Relaxed surfaces of TiHf2O6 (P-1)

Miller indices refer to the conventional cell with roughly a = 5.8 Å, b = 4.0 Å, c = 11.7 Å, alpha = 90.0°, beta = 109.3°, gamma = 70.1°. A slab's termination, or an adsorbate's site, needn't be the most stable one. Unless it was free, the lattice is the bulk crystal's, which may come from another functional.

A (001) slab (4 Hf, 12 O and 2 Ti atoms), relaxed in r2SCAN:
18
Lattice="3.9577 0 0 1.9747 5.4535 0 0 0 24.8683" pbc="T T F"
O 3.961 3.452 7.568
O 0.005 0.007 8.388
Ti 3.958 4.97 8.476
O 1.984 1.558 8.844
Hf 3.963 2.017 9.023
O 3.959 4.019 10.009
O 3.963 1.704 11.132
Hf 3.96 3.581 12.034
O 1.981 4.012 12.172
O 1.985 0.129 12.696
Hf 3.964 0.559 12.835
O 3.96 2.437 13.736
O 3.965 0.122 14.859
Hf 3.961 2.124 15.845
O 1.982 2.583 16.025
Ti 1.982 4.624 16.392
O 3.961 4.134 16.48
O 3.962 0.689 17.301

A (010) slab (12 Hf, 36 O and 6 Ti atoms), relaxed in r2SCAN:
54
Lattice="5.8 0 0 1.9037 11.0702 0 0 0 24.8949" pbc="T T F"
O 1.1 5.608 7.533
O 5.776 9.354 7.629
O 2.199 1.788 7.687
O 4.134 6.693 8.236
O 5.394 2.87 8.341
O 2.819 10.408 8.322
Hf 5.29 4.938 8.393
Hf 4.051 8.763 8.453
Ti 0.75 1.293 8.613
O 3.334 4.29 9.005
Ti 6.846 9.741 9.029
O 4.654 0.552 9.098
Hf 2.276 6.051 9.065
O 2.104 8.106 9.065
Hf 3.493 2.242 9.159
O 6.248 5.324 10.028
O 5.111 9.087 10.031
O 1.628 1.62 10.135
O 3.764 2.361 11.235
O 2.622 6.146 11.168
O 7.273 9.883 11.198
Hf 6.673 5.441 12.069
Hf 5.446 9.254 12.059
Ti 2.124 1.774 12.185
O 1.085 3.408 12.208
O 5.632 7.213 12.205
O 4.287 10.935 12.162
O 0.312 1.078 12.733
O 4.767 4.8 12.69
O 3.514 8.605 12.687
Ti 2.475 10.239 12.71
Hf 4.952 2.759 12.836
Hf 3.725 6.571 12.826
O 3.126 2.13 13.697
O 1.976 5.867 13.727
O 6.635 9.652 13.66
O 2.971 10.393 14.76
O 5.288 2.926 14.864
O 4.15 6.689 14.866
Hf 6.906 9.771 15.736
O 3.841 0.39 15.797
O 2.494 3.907 15.83
Hf 2.323 5.962 15.83
Ti 3.553 2.272 15.866
O 7.064 7.723 15.89
Ti 3.849 10.719 16.282
Hf 6.347 3.249 16.442
Hf 5.109 7.075 16.502
O 1.78 1.604 16.573
O 5.005 9.143 16.554
O 6.264 5.32 16.659
O 2.399 10.224 17.208
O 4.622 2.659 17.266
O 3.498 6.405 17.362

A (110) slab (12 Hf, 36 O and 6 Ti atoms), relaxed in r2SCAN with the first 18 atoms held:
54
Lattice="5.8029 0 0 1.9142 11.0729 0 0 0 24.9873" pbc="T T F"
O 1.733 1.652 11.189
O 6.405 5.335 11.275
O 5.267 9.172 11.351
Ti 7.062 9.807 11.927
Hf 3.606 2.286 11.988
Hf 2.415 6.126 12.044
O 4.747 0.595 12.229
O 3.438 4.333 12.193
O 2.21 8.159 12.238
O 5.507 2.914 12.75
O 4.279 6.74 12.795
O 2.97 10.478 12.758
Hf 5.302 4.947 12.943
Hf 4.111 8.787 12.999
Ti 0.655 1.266 13.06
O 2.45 1.901 13.636
O 1.312 5.738 13.713
O 5.984 9.42 13.799
O 1.95 5.87 7.578
O 3.084 2.109 7.706
O 6.677 9.657 7.713
O 4.772 4.808 8.215
O 0.293 1.055 8.291
Hf 3.607 6.538 8.344
O 3.548 8.628 8.253
Hf 4.84 2.714 8.368
Ti 2.389 10.211 8.491
O 0.972 3.377 9.087
O 5.527 7.184 9.118
O 4.233 10.897 9.149
Ti 2.029 1.747 9.209
Hf 6.614 5.42 9.153
Hf 5.391 9.23 9.224
O 3.913 2.419 10.016
O 2.684 6.22 10.011
O 7.357 9.891 10.091
O 0.36 1.182 14.897
O 5.033 4.853 14.977
O 3.804 8.654 14.972
O 3.484 0.176 15.839
Hf 2.326 1.843 15.763
Hf 1.103 5.653 15.835
Ti 5.688 9.326 15.778
O 2.19 3.889 15.87
O 6.745 7.696 15.9
Ti 5.328 0.862 16.497
Hf 4.11 4.535 16.643
Hf 2.877 8.359 16.62
O 4.17 2.445 16.735
O 7.424 10.018 16.696
O 2.945 6.265 16.772
O 1.04 1.416 17.274
O 4.633 8.964 17.281
O 5.767 5.203 17.409

A (100) slab (12 Hf, 36 O and 6 Ti atoms), relaxed in r2SCAN:
54
Lattice="3.9577 0 0 0.0084 11.7359 0 0 0 28.8434" pbc="T T F"
O 1.99 7.011 7.546
O 1.987 2.917 7.562
O 1.993 10.716 7.633
Hf 1.99 4.911 8.002
Ti 1.996 8.814 8.08
Hf 1.983 0.942 8.219
O 0.009 8.851 8.419
O 0.011 4.959 8.454
O 0.006 0.98 8.735
O 1.991 4.824 10.045
O 1.991 8.798 10.004
O 2.004 0.976 10.283
Hf 0.01 8.852 10.482
Hf 0.012 4.837 10.58
Ti 3.845 0.973 10.687
O 0.015 6.848 11.022
O 0.015 2.853 11.117
O 0.052 10.828 11.053
O 3.955 8.884 12.64
O 3.923 0.918 12.704
O 3.954 4.865 12.685
Hf 3.959 6.892 13.12
Ti 0.157 10.759 13.057
Hf 3.955 2.886 13.266
O 1.958 10.761 13.446
O 1.98 6.881 13.604
O 1.978 2.908 13.801
O 3.963 10.752 15.043
O 3.961 6.779 15.239
O 0.025 2.899 15.398
Hf 1.986 10.774 15.577
Hf 1.982 6.768 15.723
Ti 1.827 2.901 15.787
O 2.009 1.006 16.139
O 1.986 4.776 16.204
O 1.987 8.795 16.159
O 1.968 10.808 17.727
O 1.931 2.832 17.79
O 1.968 6.812 17.821
Ti 2.087 0.951 18.157
Hf 1.971 8.823 18.263
Hf 1.973 4.808 18.361
O 3.928 0.948 18.56
O 3.95 4.862 18.839
O 3.95 8.836 18.798
O 1.969 0.944 20.108
O 1.974 4.809 20.424
O 1.972 8.701 20.389
Hf 3.95 0.982 20.625
Ti 3.945 4.846 20.763
Hf 3.951 8.749 20.841
O 3.948 2.944 21.211
O 3.951 6.649 21.298
O 3.954 10.743 21.282

A (111) slab (16 Hf, 48 O and 8 Ti atoms), relaxed in r2SCAN with the first 34 atoms held:
72
Lattice="5.8029 0 0 -2.5362 12.1256 0 0 0 29.9546" pbc="T T F"
Hf 4.958 3.909 11.823
O 1.955 7.03 12.071
O 2.886 11.732 12.349
Ti 2.007 2.611 12.533
O -1.012 5.796 12.64
O 1.057 4.276 12.739
Hf 3.767 7.55 13.044
O 3.803 3.041 13.276
O 0.816 10.662 13.31
Hf 0.852 6.153 13.542
O 3.563 9.427 13.847
O -0.171 7.907 13.946
Ti 2.612 11.092 14.053
O 1.733 1.971 14.237
O 2.664 6.673 14.516
Hf -0.339 9.794 14.764
O 4.747 0.647 14.907
O -1.48 11.478 15.048
Hf 3.606 2.331 15.191
O 0.603 5.453 15.439
O 1.534 10.154 15.718
Ti 0.655 1.033 15.902
O 3.438 4.219 16.009
O -0.296 2.698 16.108
Hf 2.415 5.972 16.413
O 2.45 1.464 16.644
O -0.536 9.084 16.679
Hf -0.5 4.576 16.91
O 2.21 7.85 17.215
O 4.279 6.329 17.314
Ti 1.259 9.515 17.421
O 0.38 0.394 17.605
O 1.312 5.095 17.884
Hf -1.692 8.217 18.132
O 4.457 4.818 7.779
O 1.674 3.949 8.216
Hf 0.363 5.44 8.562
O 3.268 8.793 8.744
O 0.323 7.556 8.988
Ti 3.19 4.405 9.072
O 2.388 6.001 9.444
Hf -0.853 9.122 9.647
O 4.776 0.152 10.01
Hf 2.141 7.879 10.113
O -0.44 4.922 10.173
O -0.882 11.159 10.183
O 1.034 9.505 10.647
O 3.207 3.476 10.773
Ti 0.488 0.415 10.919
O 4.023 8.336 11.161
Hf 0.951 11.414 11.31
O 0.338 2.237 11.413
O 2.345 0.864 11.802
O 0.922 11.262 18.152
O 2.928 9.888 18.542
Hf 2.316 0.711 18.644
O -0.756 3.789 18.794
Ti 2.779 11.711 19.035
O 0.059 8.65 19.181
O 2.233 2.621 19.307
O 4.149 0.967 19.771
Hf 1.126 4.247 19.842
O 3.707 7.203 19.781
O -1.51 11.974 19.944
Hf 4.12 3.004 20.308
O 0.878 6.124 20.51
Ti 0.077 7.72 20.883
O 2.944 4.57 20.966
O -0.002 3.333 21.211
Hf 2.903 6.685 21.393
O 1.593 8.177 21.738
O -1.19 7.307 22.176

A (01-1) slab (16 Hf, 48 O and 8 Ti atoms), relaxed in r2SCAN:
72
Lattice="5.8 0 0 -2.5489 12.1174 0 0 0 29.8809" pbc="T T F"
O 1.392 10.352 7.736
O -1.656 11.287 8.189
Hf -0.32 9.825 8.596
O 2.512 6.484 8.699
O -0.308 7.746 8.988
Ti 2.621 10.821 9.027
O 3.452 9.29 9.489
Hf 0.864 6.147 9.67
O 3.591 2.973 10.031
Hf 3.664 7.354 10.06
O 0.604 10.432 10.138
O 0.944 4.168 10.261
O -1.053 5.733 10.558
O 2.717 11.812 10.796
Ti 2.118 2.815 11.036
O 1.795 6.995 11.142
Hf 4.857 3.853 11.325
O 2.272 0.909 11.421
O 0.216 2.245 11.749
Hf 0.882 11.384 11.872
O 3.948 8.131 12.018
Ti 0.505 0.454 12.228
O 2.97 3.622 12.387
O 1.14 9.504 12.71
O -1.022 10.973 12.687
Hf 2.167 7.748 13.047
O 4.661 0.121 13.254
O -0.681 4.586 13.276
Hf -0.757 9.073 13.475
O 2.396 5.881 13.864
O 0.28 7.338 13.894
O 0.971 1.184 14.202
Ti 3.452 4.323 14.315
O 3.27 8.617 14.503
Hf 0.485 5.463 14.707
O 3.731 2.479 14.812
O 1.658 3.815 15.069
Hf 4.904 0.83 15.174
O -0.429 9.793 15.378
Ti 1.938 1.971 15.566
O 4.419 5.109 15.679
O 2.994 0.412 16.017
O 2.561 11.073 15.987
Hf 3.598 9.338 16.406
O 0.27 1.708 16.605
O 0.729 6.173 16.627
Hf 0.674 10.663 16.834
O 3.863 7.438 17.194
O 1.701 8.906 17.171
O 2.42 2.671 17.494
Ti -0.916 5.84 17.653
O -1.107 10.28 17.862
Hf 1.959 7.027 18.009
O -0.626 4.049 18.132
O 3.118 5.385 18.46
Hf 0.533 2.44 18.556
O 1.046 11.416 18.739
Ti 3.272 3.478 18.845
O 0.124 6.599 19.085
O 0.643 0.561 19.323
O 4.446 2.125 19.62
O 2.237 7.978 19.743
O 1.799 3.321 19.85
Hf -0.823 11.057 19.821
Hf 4.526 0.146 20.211
O -0.611 9.121 20.392
Ti 0.22 7.59 20.854
O 3.149 10.665 20.893
O 0.329 11.926 21.182
Hf 3.161 8.586 21.285
O -1.303 7.124 21.692
O 1.449 8.059 22.144

A (21-3) slab (20 Hf, 60 O and 10 Ti atoms), relaxed in r2SCAN with the first 30 atoms held:
90
Lattice="8.0644 0 0 -3.4764 12.0547 0 0 0 26.9453" pbc="T T F"
O 3.997 4.851 11.944
O 3.014 2.026 11.981
O -0.889 5.874 12.045
O 0.264 9.061 11.993
O 3.376 10.043 12.038
O 0.001 1.09 12.131
O 1.55 4.431 12.376
O 6.601 3.494 12.526
O 2.763 7.532 12.469
O -2.19 8.514 12.515
O -1.036 11.701 12.462
O 5.618 0.669 12.563
Ti 6.985 1.832 13.423
Hf 2.884 5.713 13.437
Hf -0.887 9.906 13.446
Hf 3.816 0.912 13.509
Ti -0.285 4.793 13.522
Hf 4.11 8.774 13.499
O 0.099 3.13 14.419
O 1.082 5.955 14.382
O -2.651 10.165 14.431
O 4.259 6.979 14.483
O 0.461 11.147 14.476
O 5.15 2.194 14.569
O -1.366 5.535 14.814
O 7.589 0.75 14.9
O -0.153 8.637 14.907
O 2.702 1.774 15.001
O 3.685 4.599 14.964
O 2.959 9.619 14.953
O 3.632 6.542 7.543
O 7.233 2.483 7.618
O 0.667 5.307 7.592
O 5.023 9.506 7.593
O 4.477 1.374 7.773
O -0.057 10.716 7.79
Hf 4.811 7.746 8.536
Hf 0.501 3.583 8.57
Hf 1.938 6.417 8.583
Ti 5.68 2.422 8.659
Hf -1.853 10.591 8.696
Ti 0.901 11.87 8.787
O 3.239 8.018 9.609
O 5.959 1.005 9.72
O -0.976 3.875 9.715
O 2.134 4.828 9.661
O -1.735 8.977 9.72
O 2.924 0.057 9.834
O 4.531 3.449 9.852
O 5.742 6.458 9.917
O 0.74 7.488 9.935
O 1.516 2.405 10.011
O 1.919 10.623 9.965
O -3.013 11.681 10.046
Hf 5.781 4.65 10.977
Hf 2.014 8.826 10.986
Ti 1.716 0.825 11.077
Ti 2.682 3.702 11.073
Hf -1 7.644 11.056
Hf 3.273 11.824 11.079
Ti 4.017 2.923 15.873
Ti 4.984 5.8 15.869
Hf -0.049 6.855 15.866
Hf 4.223 11.036 15.89
Hf 0.918 1.975 15.968
Hf 1.209 9.854 15.959
O 5.183 4.219 16.934
O -1.828 6.998 16.899
O 0.957 0.167 17.028
O 1.304 8.056 16.981
O 2.483 11.192 17.01
O 2.169 3.176 17.093
O 3.775 6.568 17.111
O -0.388 2.75 17.231
O 0.741 5.62 17.225
O 4.958 9.703 17.225
O 4.566 1.797 17.284
O -0.016 10.661 17.336
Ti 2.322 6.81 18.159
Hf 5.076 8.089 18.25
Ti 1.02 4.203 18.287
Hf 4.762 0.208 18.362
Hf 6.199 3.042 18.376
Hf -1.588 10.934 18.41
O 2.223 5.251 19.173
O 3.28 7.964 19.155
O -0.534 4.142 19.327
O 3.068 0.083 19.402
O 6.033 1.317 19.354
O -1.8 9.174 19.353
